Relaxed structures from a DFT study of In on Ga's site at the threading screw (c-type) dislocation in GaN (P63mc)

They can include metastable forms and reference structures, such as a clean host or a free molecule. Learned potentials proposed many of the starting structures, and made any amorphous part.

The defect in the dipole's cell (Ga335InN336, charge +2, net moment 2 μB), relaxed in r2SCAN:
672
Lattice="17.5781 -19.2567 2.5678 20.6375 19.2567 -2.5087 0 0 10.3674" pbc="T T T"
N 15.374 13.307 -1.392
N 16.965 10.537 -1.341
N 23.313 10.563 -1.304
N 24.894 13.331 -1.291
N 20.138 10.553 -1.245
N 18.543 13.316 -1.19
N 21.72 13.325 -1.161
N 23.29 16.094 -0.988
Ga 13.753 8.7 -0.918
Ga 26.516 8.737 -0.884
N 20.111 16.086 -0.946
Ga 15.346 11.453 -0.802
Ga 15.349 5.953 -0.661
Ga 24.917 5.989 -0.675
Ga 16.943 8.704 -0.686
Ga 23.327 8.729 -0.667
Ga 24.922 11.478 -0.732
Ga 20.135 8.718 -0.6
Ga 18.536 11.46 -0.62
Ga 21.729 11.47 -0.598
Ga 16.931 14.209 -0.572
Ga 18.542 5.965 -0.512
Ga 21.73 5.98 -0.514
Ga 20.125 14.212 -0.46
Ga 23.318 14.221 -0.508
Ga 16.956 3.216 -0.332
Ga 20.14 3.226 -0.282
Ga 23.314 3.245 -0.347
N 4.26 3.235 -0.242
Ga 18.514 16.957 -0.238
Ga 21.7 16.964 -0.222
Ga 12.213 0.476 0
Ga 15.389 0.471 -0.018
Ga 18.566 0.472 -0.003
Ga 21.731 0.483 0.007
Ga 24.864 0.517 -0.015
N 32.916 3.261 -0.022
N 7.502 3.224 0.073
Ga 2.64 2.286 0.239
N 9.306 0.321 0.28
Ga 23.373 -2.267 0.376
Ga 5.831 2.281 0.366
Ga 34.503 2.267 0.39
N 28.237 -3.174 0.49
Ga 13.832 -2.284 0.468
N 9.052 5.949 0.508
N 31.232 5.962 0.488
Ga 26.547 -2.252 0.612
In 31.255 2.073 0.565
N 29.469 3.258 0.694
N 10.619 8.702 0.696
N 29.657 8.735 0.739
Ga 24.973 -5.025 0.781
N 8.956 -3.149 0.774
N 10.732 3.215 0.82
N 7.43 -5.923 0.919
Ga 12.248 -5.033 0.897
Ga 10.652 -2.271 0.905
Ga 9.05 2.396 0.881
Ga 7.394 5.035 0.881
Ga 32.891 5.031 0.855
N 28.054 5.986 0.945
N 12.222 5.945 0.974
N 13.793 8.697 1.037
Ga 10.652 -7.772 1.138
Ga 26.564 -7.789 1.079
N 26.481 8.742 1.07
Ga 28.143 -5.014 1.185
N 31.354 -3.148 1.157
Ga 8.985 7.782 1.152
N 15.39 11.441 1.151
N 24.897 11.502 1.223
N 5.814 -3.164 1.319
N 26.46 3.183 1.349
Ga 29.703 5.052 1.345
N 15.374 5.923 1.296
N 24.897 5.962 1.28
N 16.965 8.688 1.268
N 23.312 8.725 1.286
N 18.553 11.465 1.332
Ga 29.738 -7.794 1.445
Ga 9.065 -4.993 1.359
N 13.8 3.144 1.434
Ga 10.583 5.037 1.395
N 18.552 5.934 1.442
N 21.727 5.95 1.44
N 20.138 8.708 1.353
N 21.724 11.482 1.355
N 16.974 14.224 1.38
N 23.307 14.255 1.446
Ga 7.477 -7.77 1.498
N 34.508 -3.162 1.521
Ga 29.701 -2.206 1.538
Ga 12.165 7.79 1.536
N 20.136 14.238 1.493
N 16.97 3.167 1.625
N 23.318 3.187 1.61
Ga 28.109 7.822 1.553
Ga 13.757 10.534 1.645
Ga 31.321 -5.037 1.682
N 7.174 -0.378 1.689
N 28.197 0.386 1.721
N 20.148 3.18 1.673
Ga 26.519 10.574 1.717
N 18.543 16.996 1.714
N 21.71 17.003 1.732
Ga 5.873 -5.035 1.786
N 4.167 -0.393 1.813
Ga 26.52 5.07 1.819
Ga 15.35 7.785 1.837
Ga 24.927 7.818 1.849
Ga 15.37 13.251 1.839
Ga 7.398 -2.274 1.893
N 1.022 -0.409 1.857
N 36.061 -0.409 1.925
N 32.851 -0.346 1.876
N 15.405 0.4 1.939
N 24.952 0.42 1.948
Ga 28.091 2.33 1.851
Ga 13.757 5.036 1.868
Ga 16.952 10.526 1.889
Ga 23.331 10.562 1.926
Ga 24.925 13.32 1.937
N 12.242 0.319 1.964
N 18.582 0.419 1.954
N 21.765 0.426 1.964
Ga 18.545 7.792 1.994
Ga 21.737 7.807 1.999
Ga 20.14 10.546 1.985
Ga 18.544 13.284 2.039
N 29.455 -0.261 2.098
Ga 12.226 2.253 2.051
Ga 16.952 5.044 2.094
Ga 23.331 5.064 2.082
Ga 21.731 13.302 2.068
Ga 4.243 -2.284 2.195
Ga 32.893 -2.286 2.156
N 2.626 2.349 2.194
Ga 20.144 5.053 2.159
Ga 23.316 16.055 2.24
N 15.43 -16.029 2.308
N 18.626 -16.023 2.254
N 17.011 -2.334 2.269
N 20.204 -2.326 2.254
N 23.406 -2.323 2.336
Ga 8.78 0.359 2.31
Ga 15.383 2.294 2.312
Ga 24.916 2.322 2.281
N 5.814 2.371 2.316
Ga 20.125 16.04 2.281
N 13.829 -2.349 2.422
Ga 18.562 2.301 2.391
Ga 21.741 2.31 2.39
N 34.44 2.349 2.356
N 17.009 -13.286 2.503
N 20.219 -13.286 2.512
N 18.611 -5.069 2.477
N 21.81 -5.064 2.528
N 18.612 -10.547 2.603
N 17.011 -7.808 2.624
N 20.214 -7.807 2.612
N 15.414 -5.074 2.575
N 26.633 -2.336 2.593
Ga 2.598 0.46 2.595
Ga 5.705 0.47 2.602
N 13.804 -13.276 2.658
N 23.43 -13.294 2.696
N 15.408 -10.544 2.682
N 21.818 -10.548 2.683
N 25.007 -5.051 2.737
Ga 13.854 -0.453 2.745
Ga 17.003 -0.452 2.692
Ga 20.175 -0.446 2.696
Ga 23.352 -0.435 2.721
Ga 26.534 -0.428 2.723
Ga 34.485 0.45 2.692
Ga 37.655 0.453 2.671
Ga 17.036 -16.976 2.807
N 13.809 -7.807 2.79
N 23.414 -7.802 2.752
Ga 31.395 0.569 2.796
N 31.204 2.44 2.772
N 7.434 5.039 2.834
N 32.852 5.091 2.815
N 25.017 -10.553 2.917
N 12.201 -10.533 2.91
N 12.222 -5.073 2.851
N 10.665 -2.361 2.874
N 8.981 2.227 2.851
N 26.601 -7.802 3.035
Ga 18.612 -3.201 2.97
Ga 21.795 -3.193 3.008
Ga 4.204 3.211 2.984
Ga 15.427 -14.222 3.126
Ga 18.613 -14.22 3.061
N 10.609 -7.764 3.095
N 28.197 -5.067 3.144
Ga 15.441 -3.207 3.056
Ga 10.807 -0.498 3.081
N 9.033 7.762 3.11
Ga 21.796 -14.221 3.152
Ga 17.019 -11.467 3.236
Ga 20.204 -11.465 3.239
Ga 17.026 -5.958 3.196
Ga 20.206 -5.953 3.176
Ga 24.987 -3.172 3.184
Ga 15.431 -8.712 3.337
Ga 18.614 -8.711 3.252
Ga 21.796 -8.708 3.32
Ga 23.386 -5.946 3.307
N 9.011 -4.976 3.321
Ga 12.295 -3.226 3.343
Ga 7.377 3.165 3.292
Ga 32.881 3.224 3.25
N 29.632 5.05 3.3
Ga 13.835 -11.459 3.388
Ga 23.385 -11.468 3.403
N 29.784 -7.801 3.401
Ga 13.849 -5.966 3.375
N 10.631 4.972 3.358
Ga 24.972 -8.714 3.537
N 7.434 -7.748 3.455
N 29.913 -2.482 3.495
N 12.206 7.754 3.494
N 28.067 7.806 3.509
Ga 12.239 -8.7 3.567
Ga 26.55 -5.959 3.604
N 31.411 -5.087 3.63
N 13.792 10.527 3.6
Ga 10.653 -11.461 3.684
Ga 10.653 -5.931 3.722
N 5.844 -4.975 3.744
Ga 28.167 -3.249 3.705
Ga 8.981 5.927 3.735
Ga 31.294 5.962 3.71
N 26.486 10.569 3.672
N 27.982 2.272 3.809
N 13.8 4.989 3.825
N 26.467 5.045 3.775
N 15.379 7.764 3.792
N 24.897 7.804 3.803
N 16.968 10.532 3.842
N 15.382 13.294 3.791
Ga 9.064 -8.69 3.901
Ga 28.149 -8.716 3.869
N 7.426 -2.158 3.854
Ga 29.665 3.229 3.903
N 18.556 7.778 3.947
Ga 10.573 8.698 3.924
N 20.141 10.55 3.938
N 23.313 10.563 3.88
N 24.894 13.331 3.892
Ga 29.747 -5.976 4.034
Ga 9.065 -3.161 3.987
N 12.254 2.188 3.999
Ga 10.607 3.167 4.044
N 16.97 5.011 4.048
N 23.309 5.038 4.036
N 21.727 7.793 3.952
Ga 29.703 8.727 3.966
N 18.55 13.308 3.992
N 21.722 13.323 4.022
Ga 7.476 -5.928 4.146
N 32.981 -2.27 4.099
N 4.251 -2.232 4.15
Ga 29.739 -0.729 4.126
N 20.143 5.025 4.112
N 24.882 2.283 4.233
Ga 12.164 5.941 4.202
Ga 28.106 5.987 4.168
N 20.117 16.082 4.237
N 23.291 16.093 4.196
N 15.387 2.248 4.266
N 18.561 2.264 4.345
N 21.731 2.273 4.344
Ga 13.754 8.698 4.266
Ga 26.518 8.735 4.299
Ga 31.395 -3.32 4.401
Ga 15.349 11.445 4.383
Ga 5.888 -3.177 4.546
N 2.64 0.5 4.548
N 5.838 0.536 4.532
Ga 15.352 5.953 4.524
Ga 24.92 5.991 4.51
Ga 16.945 8.701 4.498
Ga 23.328 8.728 4.517
Ga 24.922 11.477 4.452
N 16.974 -0.489 4.647
N 20.162 -0.482 4.65
N 34.473 0.482 4.645
N 37.664 0.491 4.625
Ga 26.497 3.271 4.575
Ga 20.137 8.715 4.584
Ga 18.539 11.454 4.563
Ga 21.731 11.468 4.586
Ga 16.94 14.196 4.609
Ga 34.526 -3.238 4.742
N 13.763 -0.499 4.7
N 23.33 -0.48 4.676
N 26.454 -0.463 4.69
N 31.255 0.356 4.719
Ga 13.761 3.209 4.662
Ga 18.545 5.963 4.672
Ga 21.733 5.978 4.67
Ga 20.128 14.209 4.724
Ga 23.319 14.22 4.675
N 17.01 -16.918 4.764
Ga 23.322 3.245 4.839
N 18.599 -3.225 4.925
Ga 7.475 -0.405 4.932
Ga 27.986 0.609 4.899
N 4.25 3.239 4.941
Ga 16.96 3.215 4.853
Ga 20.145 3.225 4.902
Ga 18.521 16.951 4.944
N 18.609 -14.175 5.016
N 15.387 -3.227 5.012
N 21.807 -3.222 4.964
N 10.427 -0.351 5.038
Ga 21.703 16.962 4.961
N 15.409 -14.178 5.082
N 21.808 -14.172 5.105
N 17.004 -5.963 5.15
N 20.213 -5.964 5.13
N 25.025 -3.212 5.146
Ga 1.05 -0.463 5.086
Ga 4.245 -0.453 5.051
Ga 32.899 -0.534 5.104
Ga 36.079 -0.476 5.149
N 17.009 -11.44 5.189
N 20.212 -11.44 5.192
N 18.611 -8.702 5.205
Ga 12.197 0.484 5.207
Ga 15.386 0.471 5.17
Ga 18.569 0.471 5.182
Ga 21.742 0.482 5.191
Ga 24.889 0.516 5.16
N 32.825 3.227 5.218
N 13.807 -11.435 5.342
N 15.405 -8.699 5.291
N 21.818 -8.707 5.274
N 13.793 -5.956 5.33
N 23.421 -5.963 5.263
N 12.156 -3.197 5.305
N 7.492 3.226 5.256
N 23.416 -11.458 5.358
N 9.24 0.418 5.404
Ga 2.631 2.288 5.421
Ga 15.423 -16.055 5.536
Ga 18.606 -16.049 5.483
N 12.199 -8.696 5.523
N 25.016 -8.721 5.493
Ga 17.007 -2.283 5.498
Ga 20.194 -2.279 5.482
N 10.609 -11.454 5.641
N 26.619 -5.96 5.563
Ga 23.381 -2.267 5.562
Ga 5.819 2.287 5.554
Ga 34.471 2.262 5.577
Ga 17.017 -13.299 5.732
Ga 20.198 -13.295 5.741
N 10.588 -5.931 5.68
Ga 18.611 -5.035 5.707
N 28.254 -3.178 5.666
Ga 13.822 -2.281 5.652
N 9.053 5.946 5.693
N 31.232 5.975 5.668
Ga 18.611 -10.543 5.834
N 28.198 -8.73 5.826
Ga 20.206 -7.788 5.842
Ga 15.426 -5.036 5.805
Ga 21.796 -5.031 5.757
Ga 26.569 -2.253 5.807
Ga 13.842 -13.29 5.881
Ga 23.382 -13.309 5.921
Ga 15.429 -10.541 5.911
Ga 21.796 -10.545 5.912
N 9.02 -8.694 5.857
Ga 17.021 -7.788 5.855
Ga 31.273 2.327 5.918
N 29.589 3.225 5.861
N 10.62 8.7 5.88
N 29.657 8.734 5.923
Ga 13.834 -7.788 6.019
Ga 23.39 -7.788 5.981
N 29.792 -5.959 5.99
Ga 24.978 -5.022 5.964
N 8.942 -3.144 5.961
N 10.735 3.213 6.017
Ga 32.883 5.048 6.042
Ga 24.978 -10.556 6.145
Ga 12.242 -10.538 6.137
N 7.428 -5.923 6.101
Ga 12.242 -5.026 6.081
Ga 10.631 -2.266 6.118
Ga 9.041 2.395 6.073
Ga 7.391 5.036 6.064
N 28.061 5.972 6.123
N 12.223 5.944 6.158
N 13.794 8.694 6.221
Ga 10.651 -7.77 6.322
Ga 26.565 -7.79 6.263
N 31.389 -3.182 6.33
Ga 8.985 7.78 6.336
N 26.484 8.734 6.254
N 15.392 11.436 6.335
Ga 28.148 -5.018 6.371
N 24.898 11.497 6.407
Ga 9.061 -4.992 6.544
N 5.812 -3.164 6.504
N 26.511 3.166 6.529
Ga 29.71 5.048 6.509
N 15.374 5.919 6.48
N 24.907 5.951 6.465
N 16.966 8.685 6.452
N 20.141 8.704 6.537
N 23.315 8.719 6.47
N 18.556 11.458 6.516
N 21.726 11.479 6.539
Ga 29.739 -7.798 6.629
N 13.8 3.136 6.623
Ga 10.584 5.036 6.585
N 18.554 5.931 6.626
N 21.733 5.945 6.624
N 16.982 14.208 6.563
N 23.308 14.252 6.63
Ga 7.476 -7.77 6.681
N 34.527 -3.183 6.698
Ga 29.739 -2.257 6.728
Ga 12.165 7.789 6.721
Ga 28.112 7.813 6.734
N 20.139 14.234 6.677
N 28.301 0.35 6.849
N 16.973 3.165 6.809
N 23.337 3.18 6.794
Ga 13.758 10.532 6.829
Ga 31.331 -5.054 6.871
N 7.164 -0.377 6.866
N 20.155 3.177 6.857
Ga 26.52 10.568 6.9
N 18.548 16.988 6.898
N 21.714 17.001 6.916
Ga 5.873 -5.035 6.969
N 1.025 -0.411 7.041
N 4.167 -0.392 7.001
Ga 28.15 2.301 7.037
Ga 26.532 5.058 7.007
Ga 15.35 7.782 7.021
Ga 24.93 7.811 7.033
Ga 15.372 13.247 7.023
Ga 7.391 -2.261 7.081
N 32.901 -0.405 7.054
N 36.071 -0.415 7.107
N 15.407 0.395 7.125
N 18.587 0.418 7.137
N 21.777 0.424 7.147
N 24.984 0.408 7.122
Ga 13.756 5.031 7.052
Ga 16.953 10.523 7.073
Ga 23.333 10.558 7.11
Ga 24.925 13.315 7.12
N 29.556 -0.313 7.215
N 12.234 0.291 7.154
Ga 12.23 2.228 7.242
Ga 18.547 7.789 7.178
Ga 21.739 7.803 7.183
Ga 20.142 10.542 7.17
Ga 18.549 13.276 7.223
Ga 32.917 -2.324 7.34
Ga 16.953 5.042 7.277
Ga 20.146 5.051 7.342
Ga 23.337 5.059 7.266
Ga 21.734 13.299 7.252
N 18.613 -16.023 7.438
Ga 4.244 -2.283 7.377
N 20.208 -2.326 7.438
N 2.625 2.349 7.377
Ga 23.319 16.053 7.423
N 15.401 -16.028 7.492
N 17.014 -2.336 7.453
N 23.412 -2.326 7.52
Ga 8.801 0.346 7.5
Ga 15.385 2.289 7.497
Ga 24.94 2.312 7.461
N 34.463 2.334 7.532
N 5.808 2.372 7.503
Ga 20.131 16.037 7.465
N 13.833 -2.361 7.603
Ga 18.565 2.3 7.575
Ga 21.751 2.308 7.574
N 17.005 -13.289 7.687
N 20.215 -13.285 7.695
N 18.613 -5.07 7.661
N 21.811 -5.064 7.712
N 13.799 -13.282 7.838
N 18.611 -10.548 7.787
N 17.012 -7.811 7.808
N 20.214 -7.808 7.795
N 15.418 -5.079 7.758
N 26.644 -2.347 7.78
Ga 2.6 0.461 7.779
Ga 5.715 0.469 7.785
Ga 31.376 0.495 7.83
N 23.428 -13.293 7.878
N 15.407 -10.548 7.865
N 21.818 -10.548 7.866
N 23.414 -7.803 7.936
N 25.008 -5.055 7.919
Ga 13.845 -0.463 7.925
Ga 17.006 -0.454 7.875
Ga 20.181 -0.447 7.879
Ga 23.364 -0.437 7.905
Ga 26.554 -0.443 7.936
Ga 34.494 0.436 7.878
Ga 37.66 0.451 7.853
N 31.255 2.389 7.89
Ga 17.02 -16.974 7.988
N 13.813 -7.814 7.972
N 12.231 -5.091 8.032
N 8.964 2.262 8.037
N 7.424 5.055 8.018
N 32.849 5.093 7.99
N 25.016 -10.556 8.1
N 12.202 -10.534 8.094
N 10.682 -2.423 8.074
Ga 18.609 -14.22 8.245
N 26.599 -7.807 8.218
Ga 15.445 -3.211 8.239
Ga 18.615 -3.202 8.153
Ga 21.797 -3.193 8.192
Ga 4.202 3.212 8.168
Ga 15.423 -14.224 8.312
Ga 21.792 -14.219 8.335
N 10.61 -7.771 8.279
N 28.193 -5.081 8.328
Ga 10.716 -0.541 8.275
N 9.032 7.765 8.293
Ga 17.019 -11.469 8.419
Ga 20.203 -11.465 8.423
Ga 18.614 -8.712 8.436
Ga 17.028 -5.961 8.38
Ga 20.207 -5.953 8.36
Ga 24.99 -3.177 8.368
Ga 32.915 3.216 8.406
Ga 15.433 -8.717 8.521
Ga 21.796 -8.709 8.503
Ga 23.386 -5.947 8.49
N 9.01 -4.996 8.503
Ga 12.309 -3.246 8.535
Ga 7.374 3.18 8.466
N 10.628 4.974 8.544
N 29.626 5.053 8.472
Ga 13.834 -11.461 8.572
Ga 23.383 -11.468 8.587
N 7.433 -7.754 8.639
N 29.785 -7.806 8.585
Ga 13.855 -5.975 8.558
Ga 24.971 -8.716 8.72
N 29.908 -2.529 8.654
N 12.205 7.754 8.679
N 28.065 7.806 8.69
Ga 12.242 -8.702 8.751
Ga 26.547 -5.965 8.789
N 31.414 -5.098 8.82
N 13.79 10.53 8.785
Ga 10.653 -11.457 8.871
Ga 10.657 -5.938 8.904
N 5.844 -4.983 8.927
Ga 28.172 -3.264 8.896
Ga 8.977 5.93 8.916
Ga 31.296 5.953 8.897
N 26.486 10.57 8.855
N 7.43 -2.182 9.039
N 27.944 2.228 8.984
N 13.797 4.988 9.008
N 26.465 5.037 8.963
N 15.378 7.765 8.976
N 24.897 7.802 8.987
Ga 9.063 -8.692 9.085
Ga 28.148 -8.718 9.052
Ga 29.554 3.27 9.117
N 18.554 7.78 9.13
N 21.726 7.795 9.135
Ga 10.573 8.699 9.107
Ga 29.747 -5.981 9.217
Ga 9.076 -3.18 9.16
N 12.24 2.18 9.188
Ga 10.567 3.149 9.188
N 16.968 5.012 9.231
N 23.305 5.038 9.219
Ga 29.703 8.725 9.15
Ga 7.475 -5.935 9.33
N 32.996 -2.319 9.284
N 4.255 -2.236 9.333
Ga 29.69 -0.754 9.268
N 20.14 5.027 9.295
N 15.383 2.248 9.45
N 24.864 2.277 9.41
Ga 12.159 5.939 9.385
Ga 28.094 5.995 9.361
N 18.557 2.264 9.528
N 21.723 2.273 9.527
Ga 31.382 -3.322 9.585
Ga 5.888 -3.187 9.727
N 31.311 0.217 9.749
N 2.652 0.499 9.732
N 5.869 0.522 9.722
N 16.976 -0.49 9.83
N 20.155 -0.483 9.832
N 34.491 0.47 9.835
N 37.676 0.488 9.808
Ga 13.753 3.208 9.841
Ga 26.484 3.251 9.759
N 17.015 -16.919 9.944
Ga 34.539 -3.259 9.93
N 13.777 -0.506 9.883
N 23.309 -0.481 9.857
N 26.392 -0.48 9.893
N 18.598 -3.226 10.108
N 21.802 -3.224 10.148
Ga 7.51 -0.439 10.095
Ga 28.003 0.495 10.104
N 18.607 -14.176 10.199
N 15.393 -3.23 10.196
Ga 32.927 -0.577 10.249
Ga 4.257 -0.457 10.231
N 15.407 -14.181 10.267
N 21.805 -14.17 10.289
N 17.005 -5.965 10.334
N 20.211 -5.965 10.314
N 25.01 -3.222 10.328
Ga 1.06 -0.465 10.269
Ga 36.094 -0.482 10.333
N 10.498 -0.429 10.263
N 17.008 -11.442 10.373
N 20.211 -11.439 10.376
N 18.611 -8.703 10.389
N 23.418 -5.966 10.447
N 23.413 -11.453 10.541
N 13.807 -11.437 10.526
N 15.406 -8.702 10.474
N 21.816 -8.706 10.457
N 13.798 -5.964 10.515
N 12.178 -3.216 10.497
Ga 15.434 -16.059 10.719
Ga 18.608 -16.049 10.666
N 12.199 -8.699 10.707
N 25.015 -8.72 10.677
N 26.615 -5.961 10.748
Ga 17.008 -2.284 10.682
Ga 20.191 -2.28 10.665
N 10.607 -11.46 10.828
Ga 17.016 -13.3 10.916
Ga 20.196 -13.295 10.925
N 10.592 -5.935 10.863
Ga 18.611 -5.035 10.891
Ga 21.794 -5.032 10.941
Ga 18.61 -10.543 11.018
N 9.02 -8.696 11.041
N 28.197 -8.728 11.01
Ga 17.021 -7.79 11.039
Ga 20.204 -7.788 11.026
Ga 15.428 -5.039 10.988
Ga 13.84 -13.292 11.069
Ga 23.376 -13.302 11.106
Ga 15.428 -10.543 11.096
Ga 21.794 -10.543 11.096
Ga 13.836 -7.792 11.204
Ga 23.388 -7.789 11.165
N 29.788 -5.954 11.174
Ga 24.977 -10.554 11.328
Ga 12.242 -10.541 11.321
